Relaxed structures from a DFT study of these cases:
- the reaction CoCl2(PMe3)* + PMe3(g) → CoCl2(PMe3)2* at the added Co atom (originally bonded to 3 Co) on Co(0001) with an adatom
- the reaction CoCl2(PMe3)2* → CoCl2(PMe3)2(g) at the added Co atom (originally bonded to 3 Co) on Co(0001) with an adatom
- the reaction Co* + 2 HCl(g) + 2 PMe3(g) → CoCl2(PMe3)2(g) + H2(g) at the added Co atom (originally bonded to 3 Co) on Co(0001) with an adatom
- the etch reaction Co(s) + 2 HCl(g) + 2 PMe3(g) → CoCl2(PMe3)2(g) + H2(g) of bulk Co (P63/mmc)
- the added Co atom (originally bonded to 3 Co) carrying 2 Cl and 1 PMe3 on Co(0001) with an adatom
- the added Co atom (originally bonded to 3 Co) carrying 2 Cl and 2 PMe3 on Co(0001) with an adatom

They can include metastable forms and reference structures, such as a clean host or a free molecule. Learned potentials proposed many of the starting structures, and made any amorphous part.

A slab (C6Cl2Co76H18P2, net moment 132.6 μB), relaxed in r2SCAN+rVV10 with the first 25 atoms held:
104
Lattice="12.3167 0 0 6.1583 10.6666 0 0 0 25" pbc="T T F"
Co 0 0 6
Co 2.463 0 6
Co 4.927 0 6
Co 7.39 0 6
Co 9.853 0 6
Co 1.232 2.133 6
Co 3.695 2.133 6
Co 6.158 2.133 6
Co 8.622 2.133 6
Co 11.085 2.133 6
Co 2.463 4.267 6
Co 4.927 4.267 6
Co 7.39 4.267 6
Co 9.853 4.267 6
Co 12.317 4.267 6
Co 3.695 6.4 6
Co 6.158 6.4 6
Co 8.622 6.4 6
Co 11.085 6.4 6
Co 13.548 6.4 6
Co 4.927 8.533 6
Co 7.39 8.533 6
Co 9.853 8.533 6
Co 12.317 8.533 6
Co 14.78 8.533 6
Co 2.472 1.447 7.939
Co 4.946 1.435 7.944
Co 7.41 1.415 7.946
Co 9.872 1.426 7.924
Co 3.704 3.553 7.938
Co 6.148 3.551 7.931
Co 8.651 3.565 7.931
Co 4.944 5.705 7.942
Co 7.41 5.697 7.935
Co 12.328 5.697 7.948
Co 14.803 5.702 7.936
Co 6.16 7.84 7.942
Co 13.575 7.835 7.919
Co 9.856 9.95 7.93
Co 7.408 9.959 7.905
Co 12.337 1.425 7.985
Co 11.101 3.565 8
Co 13.568 3.564 7.973
Co 9.877 5.681 8
Co 8.636 7.83 7.994
Co 11.103 7.821 7.967
Co 16.035 7.819 7.952
Co 12.345 9.965 7.951
Co 14.776 9.975 7.959
Co 17.268 9.959 7.956
Co 4.927 0.01 9.898
Co 3.688 2.114 9.91
Co 6.166 2.123 9.905
Co 8.62 2.103 9.885
Co 2.496 4.284 9.887
Co 4.92 4.263 9.885
Co 7.378 4.267 9.875
Co 6.134 6.412 9.885
Co 13.51 6.39 9.898
Co 15.99 6.391 9.914
Co 7.333 8.538 9.885
Co 14.769 8.531 9.915
Co 17.186 8.519 9.944
Co 12.342 8.551 9.884
Co 6.148 10.628 9.892
Co 15.99 10.641 9.913
Co 8.608 10.654 9.869
Co 7.382 0.013 9.971
Co 1.254 2.126 9.994
Co 11.057 2.104 10.007
Co 9.79 4.231 9.978
Co 8.605 6.417 10
Co 9.874 8.559 9.997
Co 12.312 4.272 10.063
Co 11.087 6.384 10.065
Cl 12.373 2.63 11.937
Co 11.1 5 12.038
Cl 9.684 7.286 11.962
H 7.359 3.751 12.092
H 14.725 5.497 12.251
H 13.196 7.945 12.434
H 9.33 1.777 12.652
H 7.455 5.417 12.708
C 7.644 4.371 12.953
P 9.41 4.1 13.342
H 14.413 4.142 13.342
C 14.384 5.229 13.256
C 12.898 7.649 13.444
P 12.68 5.838 13.507
C 9.437 2.293 13.61
H 11.956 8.147 13.678
H 7.018 4.073 13.798
H 10.39 1.994 14.048
H 15.06 5.676 13.989
H 13.67 7.968 14.149
H 8.62 1.999 14.272
C 9.377 4.691 15.081
H 9.334 5.781 15.1
C 12.568 5.6 15.326
H 8.499 4.293 15.594
H 10.269 4.365 15.61
H 12.518 4.537 15.565
H 11.686 6.095 15.727
H 13.457 6.023 15.8

A slab (C6Cl2Co76H18P2, net moment 132.4 μB), relaxed in r2SCAN+rVV10 with the first 25 atoms held:
104
Lattice="12.3167 0 0 6.1583 10.6666 0 0 0 25" pbc="T T F"
Co 0 0 6
Co 2.463 0 6
Co 4.927 0 6
Co 7.39 0 6
Co 9.853 0 6
Co 1.232 2.133 6
Co 3.695 2.133 6
Co 6.158 2.133 6
Co 8.622 2.133 6
Co 11.085 2.133 6
Co 2.463 4.267 6
Co 4.927 4.267 6
Co 7.39 4.267 6
Co 9.853 4.267 6
Co 12.317 4.267 6
Co 3.695 6.4 6
Co 6.158 6.4 6
Co 8.622 6.4 6
Co 11.085 6.4 6
Co 13.548 6.4 6
Co 4.927 8.533 6
Co 7.39 8.533 6
Co 9.853 8.533 6
Co 12.317 8.533 6
Co 14.78 8.533 6
Co 2.465 1.429 7.923
Co 7.382 1.422 7.933
Co 9.876 1.402 7.937
Co 8.651 3.54 7.93
Co 6.171 3.557 7.928
Co 7.413 5.702 7.937
Co 14.785 5.7 7.947
Co 6.155 7.824 7.934
Co 13.557 7.805 7.937
Co 16.017 7.809 7.949
Co 12.306 9.944 7.942
Co 17.269 9.943 7.949
Co 7.393 9.958 7.915
Co 9.866 9.959 7.931
Co 14.773 9.952 7.941
Co 4.913 1.421 7.95
Co 12.328 1.416 7.985
Co 3.695 3.557 7.952
Co 11.099 3.559 7.989
Co 13.566 3.569 7.976
Co 4.938 5.698 7.95
Co 9.872 5.672 8.011
Co 12.326 5.685 7.953
Co 8.624 7.819 7.989
Co 11.088 7.814 7.963
Co 2.46 0.006 9.863
Co 4.929 0.014 9.921
Co 7.391 0.007 9.888
Co 3.703 2.132 9.915
Co 6.143 2.131 9.887
Co 8.62 2.119 9.868
Co 2.503 4.297 9.921
Co 4.933 4.275 9.908
Co 7.367 4.288 9.861
Co 6.154 6.418 9.897
Co 15.991 6.384 9.932
Co 14.774 8.506 9.895
Co 17.199 8.512 9.936
Co 7.346 8.55 9.88
Co 12.364 8.564 9.876
Co 6.144 10.64 9.89
Co 16.02 10.649 9.886
Co 1.274 2.134 9.982
Co 11.082 2.125 9.993
Co 9.761 4.253 9.994
Co 12.316 4.283 10.031
Co 8.609 6.403 10.047
Co 11.104 6.431 10.025
Co 13.527 6.382 9.961
Co 9.868 8.582 9.977
Cl 12.405 2.652 11.927
Cl 9.69 7.361 11.949
Co 11.1 5.025 11.983
H 7.722 2.936 12.234
H 9.069 1.8 12.434
H 14.065 7.334 12.368
H 12.622 8.277 12.765
C 8.496 2.592 12.926
C 13.323 7.532 13.147
H 14.446 4.708 13.305
P 9.6 3.98 13.37
H 7.72 5.476 13.369
P 12.434 5.994 13.563
H 8.015 2.183 13.82
H 13.83 7.929 14.031
C 8.388 5.104 14.149
C 13.805 4.946 14.158
H 10.936 2.275 14.426
H 13.43 4.007 14.565
H 8.88 5.96 14.606
C 10.421 3.162 14.798
H 10.936 7.378 14.846
H 7.8 4.571 14.901
H 14.394 5.467 14.915
C 11.635 6.582 15.111
H 11.158 3.801 15.277
H 9.678 2.853 15.538
H 11.082 5.797 15.621
H 12.387 6.988 15.791

A molecule (C6Cl2CoH18P2, net moment 3 μB), relaxed in r2SCAN+rVV10:
29
C6Cl2CoH18P2
Co -1.068 0.057 0.493
Cl -2.814 -0.37 -0.774
Cl -1.19 0.585 2.624
P 0.051 -1.924 0.516
C -1.009 -3.144 1.35
C 0.43 -2.711 -1.082
C 1.614 -2.011 1.445
H -0.531 -4.125 1.399
H -1.951 -3.217 0.806
H -1.224 -2.787 2.358
H 0.821 -3.721 -0.947
H 1.164 -2.113 -1.623
H -0.485 -2.748 -1.673
H 2.37 -1.398 0.954
H 1.443 -1.608 2.444
H 1.978 -3.037 1.521
P -0.188 1.932 -0.453
C -1.402 3.271 -0.25
C 1.332 2.62 0.274
C 0.133 1.915 -2.245
H -1.597 3.405 0.814
H -2.333 2.973 -0.732
H -1.043 4.207 -0.682
H 1.572 3.597 -0.151
H 1.187 2.716 1.35
H 2.166 1.94 0.1
H 0.942 1.22 -2.469
H 0.401 2.908 -2.613
H -0.767 1.568 -2.753

A molecule (C6Cl2CoH18P2, net moment 1 μB), relaxed in r2SCAN+rVV10:
29
C6Cl2CoH18P2
Co -0.064 -0.058 0.081
Cl 1.052 1.119 1.54
Cl -0.827 -0.916 -1.775
P 1.499 -1.633 0.154
C 2.315 -1.951 1.749
C 2.88 -1.198 -0.948
C 1.037 -3.308 -0.388
H 2.744 -1.025 2.125
H 3.094 -2.708 1.636
H 1.576 -2.3 2.471
H 3.66 -1.963 -0.93
H 3.298 -0.244 -0.628
H 2.498 -1.09 -1.963
H 0.635 -3.262 -1.398
H 1.903 -3.972 -0.358
H 0.261 -3.701 0.27
P -1.593 1.549 -0.041
C -1.04 2.859 -1.176
C -3.24 1.105 -0.677
C -1.998 2.454 1.486
H -0.873 2.422 -2.16
H -0.098 3.265 -0.809
H -1.779 3.659 -1.25
H -3.877 1.989 -0.737
H -3.135 0.65 -1.66
H -3.701 0.374 -0.012
H -2.421 1.763 2.216
H -2.72 3.246 1.28
H -1.087 2.876 1.906
